Relaxed surfaces of Ho2S (Pnma)

Miller indices refer to the conventional cell with roughly a = 13.1 Å, b = 3.8 Å, c = 6.2 Å. A slab's termination, or an adsorbate's site, needn't be the most stable one. Unless it was free, the lattice is the bulk crystal's, which may come from another functional.

A (011) slab (32 Ho and 16 S atoms), relaxed in r2SCAN:
48
Lattice="7.2447 0 0 0 13.1037 0 0 0 28.0716" pbc="T T F"
Ho 3.638 2.767 7.904
Ho 0.015 3.785 7.904
S 1.265 1.461 8.208
S 4.887 5.091 8.208
Ho 6.154 0.601 9.256
Ho 2.532 5.951 9.256
Ho 6.268 6.991 9.478
Ho 2.646 12.665 9.478
S 3.897 8.253 9.869
S 0.274 11.402 9.869
Ho 1.658 2.704 10.797
Ho 5.28 3.848 10.797
Ho 1.578 9.256 10.879
Ho 5.2 10.4 10.879
S 6.565 1.62 11.671
S 2.942 4.932 11.671
Ho 4.168 0.56 12.333
Ho 0.546 5.991 12.333
Ho 4.365 7.108 12.431
Ho 0.743 12.548 12.431
S 1.968 8.112 13.252
S 5.591 11.543 13.252
Ho 6.867 9.281 13.974
Ho 3.245 10.374 13.974
Ho 6.936 2.729 14.097
Ho 3.314 3.822 14.097
S 4.59 1.56 14.82
S 0.968 4.992 14.82
Ho 2.193 0.556 15.64
Ho 5.816 5.996 15.64
Ho 2.39 7.112 15.739
Ho 6.012 12.543 15.739
S 7.239 8.172 16.401
S 3.616 11.484 16.401
Ho 4.981 2.704 17.193
Ho 1.358 3.848 17.193
Ho 4.901 9.255 17.274
Ho 1.279 10.4 17.274
S 2.662 1.701 18.202
S 6.284 4.851 18.202
Ho 0.291 0.439 18.593
Ho 3.913 6.113 18.593
Ho 0.405 7.153 18.816
Ho 4.027 12.503 18.816
S 5.293 8.012 19.863
S 1.671 11.643 19.863
Ho 2.921 9.318 20.168
Ho 6.543 10.337 20.168

A (011) slab (32 Ho and 16 S atoms), relaxed in r2SCAN with the first 18 atoms held:
48
Lattice="7.2447 0 0 0 13.1037 0 0 0 27.3694" pbc="T T F"
S 6.546 1.582 11.712
S 2.924 4.97 11.712
Ho 4.15 0.568 12.45
Ho 0.528 5.984 12.45
Ho 4.334 7.119 12.561
Ho 0.711 12.536 12.561
S 1.938 8.134 13.299
S 5.56 11.522 13.299
Ho 6.96 2.722 14.141
Ho 3.337 3.83 14.141
Ho 6.844 9.274 14.071
Ho 3.221 10.381 14.071
S 4.621 1.582 14.913
S 0.998 4.97 14.913
Ho 2.225 0.568 15.651
Ho 5.847 5.984 15.651
Ho 2.408 7.119 15.761
Ho 6.03 12.536 15.761
Ho 3.778 9.565 7.91
Ho 0.155 10.09 7.91
Ho 3.609 2.761 7.984
Ho 7.232 3.791 7.984
S 1.247 1.467 8.309
S 4.87 5.085 8.309
Ho 6.105 0.585 9.269
Ho 2.483 5.967 9.269
Ho 6.285 7.158 9.404
Ho 2.662 12.498 9.404
S 3.888 8.114 10.112
S 0.265 11.542 10.112
Ho 1.635 2.734 10.872
Ho 5.257 3.818 10.872
Ho 1.6 9.298 10.874
Ho 5.223 10.358 10.874
S 0.023 8.177 16.485
S 3.645 11.479 16.485
Ho 4.902 9.168 17.245
Ho 1.279 10.487 17.245
Ho 5.028 2.695 17.279
Ho 1.406 3.857 17.279
S 2.673 1.697 18.249
S 6.295 4.855 18.249
Ho 0.378 0.32 18.681
Ho 4.001 6.231 18.681
Ho 0.349 7.06 18.812
Ho 3.971 12.596 18.812
S 5.413 8.209 19.697
S 1.791 11.447 19.697

A (301) slab (24 Ho and 12 S atoms), relaxed in r2SCAN:
36
Lattice="3.735 0 0 0 22.7713 0 0 0 25.2293" pbc="T T F"
Ho 2.801 17.986 7.837
Ho 2.801 14.316 8.115
S 2.801 0.386 8.25
S 2.801 11.702 8.573
Ho 0.934 2.28 8.741
Ho 0.934 21.208 8.683
S 0.934 7.372 9.258
Ho 2.801 5.354 9.416
S 0.934 18.65 9.612
Ho 2.801 9.283 9.677
Ho 0.934 16.031 10.415
Ho 0.934 12.411 10.458
Ho 2.801 0.287 11.114
Ho 2.801 19.432 11.363
Ho 0.934 3.518 12.009
S 2.801 5.501 12.059
Ho 0.934 7.496 12.162
S 2.801 16.863 12.24
S 0.934 0.981 12.99
Ho 2.801 10.348 13.067
S 0.934 12.343 13.17
Ho 2.801 14.327 13.22
Ho 0.934 21.184 13.866
Ho 0.934 17.558 14.115
Ho 2.801 1.813 14.815
Ho 2.801 5.433 14.771
Ho 0.934 8.561 15.552
S 2.801 21.966 15.617
Ho 0.934 12.49 15.814
S 2.801 10.472 15.971
Ho 2.801 15.564 16.488
Ho 2.801 19.407 16.547
S 0.934 6.143 16.656
S 0.934 17.458 16.98
Ho 0.934 3.528 17.114
Ho 0.934 22.629 17.392

A (201) slab (24 Ho and 12 S atoms), relaxed in r2SCAN:
36
Lattice="3.735 0 0 0 18.0514 0 0 0 30.4489" pbc="T T F"
Ho 2.801 11.623 7.912
Ho 0.934 14.531 9.34
S 2.801 16.495 9.325
S 0.934 11.905 9.795
Ho 0.934 9.258 9.924
Ho 0.934 0.165 10.189
Ho 2.801 3.001 11.445
S 0.934 4.958 11.657
Ho 2.801 12.197 11.658
S 2.801 9.499 11.848
Ho 2.801 15.84 12.118
Ho 2.801 6.8 12.301
Ho 0.934 0.713 13.614
Ho 0.934 9.742 13.779
S 2.801 2.65 14.057
S 0.934 16.083 14.096
Ho 0.934 4.6 14.51
Ho 0.934 13.404 14.459
Ho 2.801 7.236 15.939
Ho 2.801 16.483 15.99
S 0.934 9.185 16.392
S 2.801 13.804 16.353
Ho 2.801 2.094 16.67
Ho 2.801 11.122 16.835
Ho 0.934 5.036 18.148
Ho 0.934 14.047 18.331
S 0.934 2.337 18.601
S 2.801 6.878 18.792
Ho 0.934 17.69 18.791
Ho 0.934 8.834 19.004
Ho 2.801 11.671 20.26
Ho 2.801 2.577 20.525
S 2.801 17.982 20.654
S 0.934 13.392 21.124
Ho 2.801 15.356 21.109
Ho 0.934 0.213 22.537

A (111) slab (32 Ho and 16 S atoms, net moment 3.9 μB), relaxed in r2SCAN with the first 17 atoms held:
48
Lattice="7.2447 0 0 1.9256 13.4889 0 0 0 28.2419" pbc="T T F"
S 7.486 9.866 12.049
S 2.924 3.118 12.062
Ho 1.524 7.499 12.266
Ho 5.147 8.575 12.528
Ho 7.773 3.928 13.02
Ho 4.334 5.005 13.396
Ho 6.96 0.358 13.888
Ho 3.337 1.434 14.151
S 1.938 5.815 14.354
S 6.546 12.556 14.367
Ho 7.956 10.267 14.681
Ho 4.15 11.396 14.844
S 0.998 2.359 15.171
S 5.56 9.106 15.158
Ho 6.844 6.74 15.375
Ho 3.221 7.815 15.637
Ho 5.847 3.169 16.129
S 1.265 0.517 7.9
Ho 3.628 1.848 7.942
Ho 7.229 2.847 8.155
S 2.162 10.543 8.729
Ho 4.557 11.823 8.657
Ho 8.082 12.933 8.705
S 4.868 4.052 8.78
Ho 3.584 8.367 9.385
Ho 7.071 9.336 9.485
Ho 2.465 4.626 9.937
Ho 6.264 5.812 10.305
Ho 1.651 1.114 10.718
Ho 5.28 2.199 10.979
S 3.855 6.535 11.269
S 8.482 13.322 11.283
Ho 2.657 11.023 11.529
Ho 6.081 12.157 11.712
Ho 2.429 4.25 16.533
Ho 6.971 13.076 16.934
Ho 1.395 0.694 17.205
S 7.245 5.054 17.418
S 4.635 11.867 17.636
Ho 6.008 9.512 17.73
Ho 2.26 10.559 17.696
S 6.287 1.479 18.396
Ho 4.9 5.953 18.414
Ho 1.3 7.095 18.506
S 3.65 8.387 18.461
Ho 4.018 2.762 19.162
Ho 7.621 3.48 19.447
S 5.473 4.451 20.576

A (111) slab (64 Ho and 32 S atoms), relaxed in r2SCAN:
96
Lattice="7.2447 0 0 -3.3936 26.9778 0 0 0 28.1523" pbc="T T F"
Ho 2.561 4.655 7.907
Ho 6.306 5.501 8.315
Ho 1.675 1.21 8.748
S 1.267 13.203 8.734
Ho 3.643 14.523 8.768
S 3.157 26.866 8.798
S 3.926 6.71 8.922
S -1.534 20.435 8.916
Ho 5.257 2.271 8.98
Ho 0.022 15.544 9.008
Ho 2.66 11.056 9.509
Ho -1.09 12.107 9.536
Ho -2.675 24.719 9.539
S 0.287 9.746 9.612
S 4.88 16.714 9.594
S 2.209 23.36 9.57
Ho 0.81 25.712 9.564
S 2.945 3.158 9.998
Ho 1.551 7.409 10.119
Ho 3.53 21.114 10.163
Ho -0.118 22.122 10.326
Ho 5.218 8.581 10.371
Ho 2.51 17.324 10.752
Ho 0.541 3.93 10.87
Ho -0.956 18.653 10.871
Ho 4.38 5.05 11.195
Ho 1.672 13.802 11.548
Ho 6.953 0.375 11.623
Ho 5.299 14.893 11.79
Ho 3.308 1.402 11.952
S 3.924 19.276 12.033
S -0.675 12.543 12.121
S 1.974 5.802 12.224
S 1.24 26.051 12.162
Ho 0.751 10.262 12.38
Ho 2.683 23.767 12.382
Ho 4.172 11.384 12.534
Ho -1.173 24.882 12.552
S 2.955 15.81 12.876
S 0.271 22.619 12.935
S 0.979 2.334 13.024
S 5.594 9.111 12.958
Ho 1.592 20.266 13.061
Ho -0.368 6.757 13.19
Ho 3.248 7.826 13.423
Ho -2.075 21.303 13.363
Ho 0.563 16.688 13.785
Ho 5.836 3.179 13.969
Ho 4.344 17.725 14.183
Ho 2.373 4.215 14.368
Ho -0.312 13.077 14.729
Ho 1.618 26.578 14.789
Ho 3.304 14.146 14.963
Ho 1.344 0.637 15.091
S 1.957 18.569 15.128
S 4.587 11.792 15.194
S -0.728 25.262 15.217
S -0.019 5.093 15.276
Ho 6.009 9.52 15.618
Ho 0.716 22.999 15.6
Ho 2.186 10.641 15.772
Ho 4.104 24.114 15.77
S 0.962 15.101 15.929
S 3.611 8.36 16.031
S -1.697 21.83 15.99
S 6.257 1.628 16.12
Ho -0.372 19.501 16.2
Ho 4.882 6.01 16.362
Ho 3.228 20.528 16.529
Ho 1.264 7.101 16.604
Ho -1.444 15.853 16.957
Ho 3.892 2.25 17.282
Ho 2.396 16.974 17.283
Ho 0.427 3.58 17.4
Ho 4.963 12.322 17.782
Ho -0.34 25.759 17.826
Ho 1.386 13.494 18.033
Ho 3.257 26.767 17.99
S -0.008 17.745 18.154
S 2.649 11.157 18.541
S 5.301 4.189 18.558
Ho 4.026 8.796 18.616
Ho 0.276 9.848 18.643
Ho -1.268 22.169 18.588
Ho 2.218 23.162 18.613
S -2.666 24.521 18.583
Ho 2.914 5.359 19.144
S 4.47 0.468 19.236
S -0.99 14.193 19.231
Ho -2.32 18.632 19.172
Ho -0.707 6.381 19.384
S 1.669 7.701 19.418
Ho 1.261 19.694 19.404
S 3.63 21.015 19.354
Ho 3.875 15.402 19.837
Ho 0.376 16.248 20.245
